Relaxed surfaces of ThAlY3Ge3O14 (R-3m)

Miller indices refer to the conventional cell with roughly a = 7.0 Å, c = 17.2 Å. A slab's termination, or an adsorbate's site, needn't be the most stable one. Unless it was free, the lattice is the bulk crystal's, which may come from another functional.

A (11-20) slab (3 Al, 9 Ge, 42 O, 3 Th and 9 Y atoms), relaxed in r2SCAN:
66
Lattice="7.0555 0 0 -0.0394 9.9918 0 0 0 26.9074" pbc="T T F"
O 6.713 3.463 7.891
O 3.789 3.621 7.895
Y 1.679 2.165 8.227
Ge 5.252 2.478 8.391
O 6.679 1.087 8.55
O 3.902 1.213 8.597
Th 3.501 5.048 9.66
O 1.746 0.595 9.804
O 1.728 3.589 9.838
O 5.314 6.231 9.789
O 1.729 6.503 9.856
O 5.278 3.263 10.041
Y 7.032 4.97 10.022
Ge 6.954 0.143 10.071
Al 3.617 0.179 10.123
O 5.258 9.376 10.153
O 0.333 8.748 11.258
O 3.112 8.726 11.251
O 6.78 1.352 11.428
O 3.834 1.363 11.486
Y 5.238 7.513 11.542
Ge 1.745 7.449 11.564
Ge 5.278 2.619 11.783
Y 1.815 2.688 11.793
O 6.712 3.821 12.046
O 3.87 3.856 12.032
O 0.316 6.323 12.007
O 3.18 6.303 12.001
O 1.781 1.297 13.454
O 5.346 1.811 13.454
O 1.794 4.324 13.454
Ge 3.55 5.13 13.454
Al 7.018 5.122 13.454
O 5.258 5.825 13.454
O 1.737 8.308 13.454
O 5.222 8.703 13.454
Th -0.012 9.937 13.454
Y 3.448 9.929 13.454
O 6.712 3.821 14.861
O 3.87 3.856 14.875
O 0.316 6.323 14.901
O 3.18 6.303 14.907
Ge 5.278 2.619 15.124
Y 1.815 2.688 15.115
Ge 1.745 7.449 15.343
O 3.834 1.363 15.422
Y 5.238 7.513 15.365
O 6.78 1.352 15.479
O 0.333 8.748 15.649
O 3.112 8.726 15.657
Ge 6.954 0.143 16.837
Al 3.617 0.179 16.785
O 5.258 9.376 16.755
O 5.278 3.263 16.866
Y 7.032 4.97 16.886
O 1.746 0.595 17.104
O 1.728 3.589 17.069
O 5.314 6.231 17.119
O 1.729 6.503 17.051
Th 3.501 5.048 17.247
O 3.902 1.213 18.31
O 6.679 1.087 18.358
Ge 5.252 2.478 18.516
Y 1.679 2.165 18.681
O 6.713 3.463 19.017
O 3.789 3.621 19.012

A (10-11) slab (2 Al, 6 Ge, 28 O, 2 Th and 6 Y atoms), relaxed in r2SCAN with the first 18 atoms held:
44
Lattice="7.0555 0 0 -3.5081 6.1216 0 0 0 25.7341" pbc="T T F"
Y 1.754 1.028 11.148
Ge 5.282 1.028 11.148
Th 0 4.089 11.148
Y 3.528 4.089 11.148
O -1.793 5.127 11.884
O 3.878 1.841 12.122
O -0.353 1.859 12.15
O 1.759 5.503 12.15
O 1.73 1.418 13.591
O 0.353 3.884 13.584
O 3.178 3.916 13.591
Ge 0 2.044 14.035
Al 3.528 2.044 14.035
Y -1.754 5.105 14.035
Ge 1.774 5.105 14.035
O 3.878 0.173 14.479
O 6.703 0.204 14.486
O 5.326 2.671 14.479
O 3.867 1.848 7.769
O -0.376 1.877 7.809
O 1.732 5.514 7.809
Y 1.78 3.057 8.005
Ge 3.581 0.062 8.308
Al 6.956 0.058 8.343
O 1.763 0.602 8.334
Ge 5.274 2.984 8.308
O 3.902 4.292 8.334
O -0.371 4.303 8.519
O 3.811 0.219 10.12
O 6.705 0.203 10.141
O 5.252 2.706 10.12
O 1.798 3.047 10.161
O 0.372 2.216 15.839
O 1.809 4.697 15.839
O 3.197 2.236 15.855
O -1.741 5.098 16.124
Y 3.559 0.024 16.864
Ge 1.829 3.029 16.949
Y 5.296 3.022 16.864
Th -3.499 6.116 17.132
O 5.254 1.044 17.724
O 0.32 3.903 17.713
O 1.796 1.287 17.798
O 3.324 3.924 17.798

A (21-31) slab (5 Al, 15 Ge, 70 O, 5 Th and 15 Y atoms), relaxed in r2SCAN with the first 43 atoms held:
110
Lattice="7.0555 0 0 3.4687 15.3996 0 0 0 27.5344" pbc="T T F"
Y 1.754 2.837 11.651
Ge 5.282 2.837 11.651
Al 3.488 10.537 11.651
Ge 7.016 10.537 11.651
O 5.286 9.79 11.828
O 3.878 1.718 12.249
O 6.703 1.692 12.268
O 1.749 7.362 12.401
O 5.301 6.914 12.506
Th 3.508 5.675 12.799
Y 7.036 5.675 12.799
O 3.839 12.106 12.764
O 6.663 12.074 12.759
Ge 5.242 13.375 12.799
Y 8.77 13.375 12.799
O 6.646 14.643 12.833
O 3.821 14.676 12.838
O 1.716 4.436 13.091
O 5.267 3.988 13.197
O 3.138 9.632 13.348
O 7.369 9.658 13.329
O 1.73 1.56 13.77
Al 3.528 0.813 13.947
Ge 7.056 0.813 13.947
Y 5.262 8.512 13.947
Ge 8.79 8.512 13.947
O 5.326 0.065 14.123
O 7.386 7.393 14.545
O 3.155 7.367 14.564
O 5.257 13.037 14.696
O 8.809 12.589 14.802
O 6.703 2.349 15.055
O 3.878 2.381 15.06
Y 1.754 3.65 15.094
Ge 5.282 3.65 15.094
O 6.686 4.919 15.129
O 3.861 4.951 15.134
Y 3.488 11.35 15.094
Th 7.016 11.35 15.094
O 5.224 10.111 15.387
O 8.775 9.663 15.492
O 3.821 15.333 15.625
O 6.646 15.307 15.644
O 8.781 11.064 7.826
O 5.242 11.355 7.868
Th 6.977 9.876 8.15
O 5.221 8.56 8.449
Y 3.488 9.936 8.465
O 8.768 8.286 8.595
O 3.683 13.747 8.847
O 6.723 13.699 8.925
O 5.223 5.135 8.987
O 1.801 4.497 9.195
Ge 5.198 12.662 9.298
Y 8.707 12.592 9.395
Ge 3.517 4.962 9.537
Al 7.025 4.977 9.614
O 3.833 11.446 10.026
O 6.654 11.353 9.988
O 1.8 1.326 10.146
O 5.328 1.71 10.127
Th 7.047 0.095 10.348
O 3.262 6.513 10.384
O 7.326 6.526 10.381
Ge 8.774 7.852 10.389
Y 5.275 7.923 10.488
O 3.165 9.002 10.607
O 7.345 9.018 10.578
Y 6.924 15.39 10.608
O 8.748 14.225 10.837
O 5.208 13.723 10.94
O 3.768 3.988 11.027
O 6.757 4 11.059
O 8.743 11.277 11.489
O 5.251 7.292 16.044
Y 8.72 14.412 16.088
Al 7.005 6.525 16.236
Ge 5.227 14.253 16.158
Ge 3.535 6.511 16.288
O 1.751 5.804 16.41
O 3.825 13.036 16.773
O 6.727 13.062 16.814
O 5.303 3.236 16.972
O 1.829 2.983 17.247
Ge 8.809 9.255 17.237
O 3.157 8.071 17.326
O 7.403 8.122 17.356
Y 5.249 9.188 17.493
O 7.406 10.582 17.484
O 3.101 10.507 17.583
O 5.234 15.28 17.745
Th 7.073 1.685 17.763
O 5.241 0.276 17.882
Y 3.539 1.735 17.929
O 3.883 5.593 17.852
O 6.616 5.655 17.871
Ge 5.313 4.445 18.33
Al 3.585 12.158 18.336
Y 1.677 4.818 18.406
Ge 6.917 12.162 18.385
O 5.281 11.295 18.526
O 8.758 12.621 18.616
O 6.872 3.522 19.07
O 4.011 3.501 19.2
Ge 5.198 14.769 19.504
O 6.623 13.436 19.639
O 3.879 13.452 19.605
Y 8.776 14.535 19.732
O 0.241 0.517 19.763
O 3.14 0.497 19.844

A (20-25) slab (5 Al, 15 Ge, 70 O, 5 Th and 15 Y atoms), relaxed in r2SCAN with the first 46 atoms held:
110
Lattice="7.0752 0 0 -3.5376 15.3839 0 0 0 28.9" pbc="T T F"
O 3.538 5.605 12.184
O 0 6.111 12.237
O 2.106 0.461 12.393
O 4.969 0.461 12.393
O 3.538 8.541 12.83
Th 0 1.591 13.016
Ge 3.538 1.591 13.016
Ge -1.769 9.283 13.016
Ge 1.769 9.283 13.016
O 0 10.024 13.202
O 2.106 2.72 13.639
O 4.969 2.72 13.639
O 3.538 12.455 13.795
O 0 12.961 13.848
O -1.444 7.771 14.107
O 1.444 7.771 14.107
O 1.444 5.136 14.216
O 5.631 5.136 14.216
Al 0 6.454 14.162
Y 3.538 6.454 14.162
Y -1.769 14.146 14.162
Y 1.769 14.146 14.162
O 3.538 0.453 14.528
O 3.538 15.331 14.475
O -2.106 10.187 14.684
O 2.106 10.187 14.684
O 0 2.883 15.121
Ge 1.769 3.625 15.307
Ge 5.306 3.625 15.307
Th 0 11.317 15.307
Ge 3.538 11.317 15.307
O 3.538 4.366 15.494
O -2.106 12.446 15.931
O 2.106 12.446 15.931
O 0 6.797 16.087
O 3.538 7.302 16.139
O 2.094 2.113 16.398
O 4.981 2.113 16.398
Y 0 0.795 16.453
Al 3.538 0.795 16.453
Y -1.769 8.487 16.453
Y 1.769 8.487 16.453
O -1.444 14.862 16.507
O 1.444 14.862 16.507
O 0 9.672 16.767
O 3.538 10.178 16.819
O -2.034 12.199 7.848
O 2.034 12.199 7.848
Th 0 13.215 8.383
Ge 3.538 12.869 8.698
O 3.538 8.97 9.215
O -2.136 14.207 9.21
O 2.136 14.207 9.21
O 0 8.649 9.3
Y -1.731 10.011 9.702
Y 1.731 10.011 9.702
O 0 11.53 9.773
O 3.538 11.774 10.088
O 1.528 6.149 10.164
O 5.547 6.149 10.164
O 0 14.446 10.456
Th 3.538 7.172 10.572
Ge 0 7.175 10.688
Ge -1.858 14.771 10.916
Ge 1.858 14.771 10.916
O 0 0.135 11.075
O -1.424 8.432 11.371
O 1.424 8.432 11.371
O 0 3.192 11.547
O 3.538 2.791 11.567
Y 1.73 4.421 11.947
Y 5.345 4.421 11.947
Y 0 11.982 11.899
O -2.036 13.316 11.918
O 2.036 13.316 11.918
O -2.077 10.804 11.957
O 2.077 10.804 11.957
Al 3.538 12.015 11.959
O 1.447 4.579 16.902
O 5.628 4.579 16.902
Ge 0 5.614 17.471
O 0 12.707 17.491
Ge -1.865 13.313 17.502
Ge 1.865 13.313 17.502
Th 3.538 5.577 17.587
O 3.538 14.053 17.713
O -1.455 6.902 18.104
O 1.455 6.902 18.104
O 3.538 1.318 18.453
O 0 1.571 18.482
Al 3.538 10.606 18.584
O -2.085 11.874 18.641
O 2.085 11.874 18.641
Y 1.79 2.652 18.875
Y 5.285 2.652 18.875
Y 0 10.577 18.921
O 0 4.641 18.958
O -2.136 9.379 19.021
O 2.136 9.379 19.021
O 3.538 4.084 19.109
O 3.538 7.073 19.697
Ge -1.681 7.666 19.739
Ge 1.681 7.666 19.739
O 0 8.538 19.904
Al 0 4.887 20.719
O 1.549 3.827 20.948
O 5.526 3.827 20.948
O -1.42 6.372 20.921
O 1.42 6.372 20.921
Y 3.538 4.988 21.058
